Relaxed structures: I4/mmm Rb2HgO2(110) on F-43m SiGe(110)

2 cells of Rb2HgO2(110) on 4 of SiGe(110), with [1-11] along [1-10]; the film is strained by +5.0% and +0.0% in the plane and −2.1% along its normal. The learned potential PET-MAD placed the film on the substrate, for up to three pairs of terminations. DFT then relaxed up to 6 Å on each side of the interface, with the rest of the substrate held and the rest of the film rigid, and the same atoms of each slab alone.

The interface (48 Ge, 8 H, 14 Hg, 28 O, 28 Rb and 48 Si atoms), relaxed in r2SCAN+rVV10:
174
Lattice="-7.8213 0 0 -3.9106 -11.061 0 0 0 56" pbc="T T F"
H -7.808 -10.541 6.625
H -3.897 -10.541 6.625
H -9.77 -7.421 6.595
H -5.859 -7.421 6.595
H -7.808 -5.011 6.625
H -3.897 -5.011 6.625
H -5.859 -1.89 6.595
H -1.949 -1.89 6.595
Si -7.814 -9.662 7.832
Si -3.903 -9.662 7.832
Ge -9.769 -8.313 7.847
Ge -5.858 -8.313 7.847
Si -7.814 -4.132 7.832
Si -3.903 -4.132 7.832
Ge -5.858 -2.783 7.847
Ge -1.948 -2.783 7.847
Ge -11.725 -11.059 9.767
Ge -7.814 -11.059 9.767
Si -9.771 -6.908 9.766
Si -5.86 -6.908 9.766
Ge -7.814 -5.528 9.767
Ge -3.903 -5.528 9.767
Si -5.86 -1.377 9.766
Si -1.95 -1.377 9.766
Si -7.819 -9.677 11.72
Si -3.908 -9.677 11.72
Ge -9.773 -8.294 11.722
Ge -5.862 -8.294 11.722
Si -7.819 -4.147 11.72
Si -3.908 -4.147 11.72
Ge -5.862 -2.764 11.722
Ge -1.952 -2.764 11.722
Si -9.777 -6.913 13.676
Si -5.866 -6.913 13.676
Ge -7.821 -5.53 13.676
Ge -3.911 -5.53 13.676
Si -5.866 -1.383 13.676
Si -1.955 -1.383 13.676
Ge -3.911 0 13.676
Ge 0 0 13.676
Si -7.821 -9.678 15.631
Si -3.911 -9.678 15.631
Ge -9.777 -8.296 15.631
Ge -5.866 -8.296 15.631
Si -7.821 -4.148 15.631
Si -3.911 -4.148 15.631
Ge -5.866 -2.765 15.631
Ge -1.955 -2.765 15.631
Si -9.777 -6.913 17.586
Si -5.866 -6.913 17.586
Ge -7.821 -5.53 17.586
Ge -3.911 -5.53 17.586
Si -5.866 -1.383 17.586
Si -1.955 -1.383 17.586
Ge -3.911 0 17.586
Ge 0 0 17.586
Si -7.821 -9.678 19.542
Si -3.911 -9.678 19.542
Ge -9.777 -8.296 19.542
Ge -5.866 -8.296 19.542
Si -7.821 -4.148 19.542
Si -3.911 -4.148 19.542
Ge -5.866 -2.765 19.542
Ge -1.955 -2.765 19.542
Si -9.777 -6.913 21.497
Si -5.866 -6.913 21.497
Ge -7.821 -5.53 21.497
Ge -3.911 -5.53 21.497
Si -5.866 -1.383 21.497
Si -1.955 -1.383 21.497
Ge -3.911 0 21.497
Ge 0 0 21.497
Si -7.821 -9.678 23.452
Si -3.911 -9.678 23.452
Ge -9.777 -8.296 23.452
Ge -5.866 -8.296 23.452
Si -7.821 -4.148 23.452
Si -3.911 -4.148 23.452
Ge -5.866 -2.765 23.452
Ge -1.955 -2.765 23.452
Ge -3.861 -5.559 25.344
Si -5.867 -1.369 25.347
Ge -7.841 -11.051 25.378
Ge -7.794 -5.54 25.356
Si -1.968 -1.386 25.432
Ge -3.942 -11.053 25.472
Si -9.76 -6.979 25.48
Si -5.848 -6.903 25.476
Si -7.699 -4.079 27.235
Si -3.755 -4.167 27.291
Ge -5.674 -2.735 27.286
Ge -1.821 -2.731 27.43
Si -8.168 -10.08 27.534
Ge -10.011 -8.373 27.507
Si -4.092 -9.919 27.627
Si -5.994 -7.294 27.859
Ge -6.204 -9.483 28.806
Ge -4.085 -6 28.763
Ge -7.679 -5.811 28.835
Si -5.107 -0.887 28.77
Si -9.744 -6.86 29.48
Ge -7.308 -0.254 29.531
Si -1.097 -2.102 29.65
Ge -3.119 -1.001 30.2
Hg -6.254 -5.284 30.766
O -9.716 -7.241 31.019
O -11.133 -10.54 31.103
Rb -4.392 -8.078 31.855
O -3.6 -0.996 31.871
Rb -8.606 -9.505 31.953
Rb -2.455 -4.306 32.015
Rb -6.055 -2.191 32.145
O -5.054 -4.915 32.307
Hg -1.158 -0.42 32.863
O -8.081 -9.294 34.864
Hg -6.186 -8.714 34.887
O -4.308 -8.072 34.871
Rb -9.545 -6.797 34.898
Rb -4.914 -5.028 34.928
O -2.174 -3.901 34.875
Hg -8.175 -3.113 34.933
Rb -3.676 -1.352 34.858
O -6.334 -2.378 34.967
Rb -10.618 -10.515 35.07
O -11.174 -10.976 37.734
Rb -8.582 -9.539 37.733
Rb -3.913 -7.832 37.734
O -9.139 -6.397 37.73
Hg -7.225 -5.912 37.734
O -5.308 -5.446 37.734
Rb -2.716 -4.009 37.733
Rb -5.869 -2.301 37.734
O -3.273 -0.867 37.73
Hg -1.359 -0.382 37.734
Rb -10.757 -10.597 40.564
O -8.161 -9.162 40.559
Hg -6.247 -8.678 40.563
O -4.33 -8.211 40.563
Rb -9.559 -6.774 40.562
Rb -4.891 -5.066 40.564
O -2.295 -3.632 40.559
Hg -8.203 -3.147 40.563
O -6.286 -2.68 40.563
Rb -3.693 -1.244 40.562
O -11.174 -10.976 43.392
Rb -8.582 -9.539 43.391
Rb -3.913 -7.832 43.393
O -9.139 -6.397 43.389
Hg -7.225 -5.912 43.393
O -5.308 -5.446 43.392
Rb -2.716 -4.009 43.391
Rb -5.869 -2.301 43.393
O -3.273 -0.867 43.389
Hg -1.359 -0.382 43.393
Rb -10.781 -10.561 46.214
Rb -9.543 -6.8 46.212
Rb -4.915 -5.03 46.214
Rb -3.677 -1.269 46.212
O -8.109 -9.372 46.28
Hg -6.251 -8.679 46.28
O -4.393 -7.99 46.28
O -2.243 -3.842 46.28
Hg -8.207 -3.148 46.28
O -6.349 -2.459 46.28
O -11.261 -10.72 49.013
O -9.074 -6.649 49.018
Hg -7.235 -5.916 49.036
O -5.395 -5.19 49.013
O -3.208 -1.119 49.018
Hg -1.369 -0.386 49.036
Rb -8.609 -9.63 49.095
Rb -3.898 -7.733 49.096
Rb -2.743 -4.099 49.095
Rb -5.854 -2.202 49.096

The strained slab of I4/mmm Rb2HgO2(110) alone (14 Hg, 28 O and 28 Rb atoms), relaxed in r2SCAN+rVV10:
70
Lattice="-7.8213 0 0 -3.9106 -11.061 0 0 0 30.24" pbc="T T F"
Rb -8.868 -9.43 6.608
Rb -4.154 -7.529 6.61
Rb -3.002 -3.901 6.608
Rb -6.108 -1.997 6.61
O -11.518 -10.511 6.685
O -9.327 -6.451 6.683
Hg -7.49 -5.715 6.682
O -5.653 -4.981 6.686
O -3.46 -0.921 6.684
Hg -1.623 -0.185 6.681
O -8.361 -9.178 9.416
Hg -6.509 -8.48 9.416
O -4.657 -7.783 9.42
O -2.494 -3.648 9.417
Hg -8.463 -2.95 9.416
O -6.611 -2.252 9.42
Rb -11.044 -10.356 9.473
Rb -9.795 -6.605 9.473
Rb -5.176 -4.825 9.473
Rb -3.929 -1.074 9.473
O -11.428 -10.774 12.29
Rb -8.836 -9.338 12.289
Rb -4.168 -7.63 12.291
O -9.393 -6.195 12.287
Hg -7.479 -5.711 12.291
O -5.562 -5.244 12.29
Rb -2.97 -3.807 12.289
Rb -6.123 -2.1 12.291
O -3.527 -0.665 12.287
Hg -1.613 -0.18 12.291
Rb -11.011 -10.395 15.12
O -8.415 -8.961 15.116
Hg -6.502 -8.476 15.12
O -4.584 -8.009 15.12
Rb -9.813 -6.572 15.119
Rb -5.145 -4.865 15.12
O -2.549 -3.43 15.116
Hg -8.457 -2.946 15.12
O -6.54 -2.479 15.12
Rb -3.947 -1.042 15.119
O -11.428 -10.774 17.949
Rb -8.836 -9.338 17.948
Rb -4.168 -7.63 17.95
O -9.393 -6.195 17.945
Hg -7.479 -5.711 17.949
O -5.562 -5.244 17.949
Rb -2.97 -3.807 17.948
Rb -6.123 -2.1 17.95
O -3.527 -0.665 17.945
Hg -1.613 -0.18 17.949
Rb -11.035 -10.359 20.771
O -8.363 -9.171 20.837
Hg -6.505 -8.477 20.837
O -4.647 -7.788 20.836
Rb -9.797 -6.598 20.769
Rb -5.169 -4.829 20.771
O -2.497 -3.64 20.837
Hg -8.461 -2.946 20.837
O -6.603 -2.258 20.836
Rb -3.931 -1.068 20.769
O -11.515 -10.519 23.57
O -9.329 -6.448 23.575
Hg -7.489 -5.715 23.593
O -5.649 -4.988 23.57
O -3.463 -0.917 23.575
Hg -1.623 -0.184 23.593
Rb -8.863 -9.428 23.651
Rb -4.153 -7.531 23.653
Rb -2.997 -3.898 23.651
Rb -6.108 -2.001 23.653
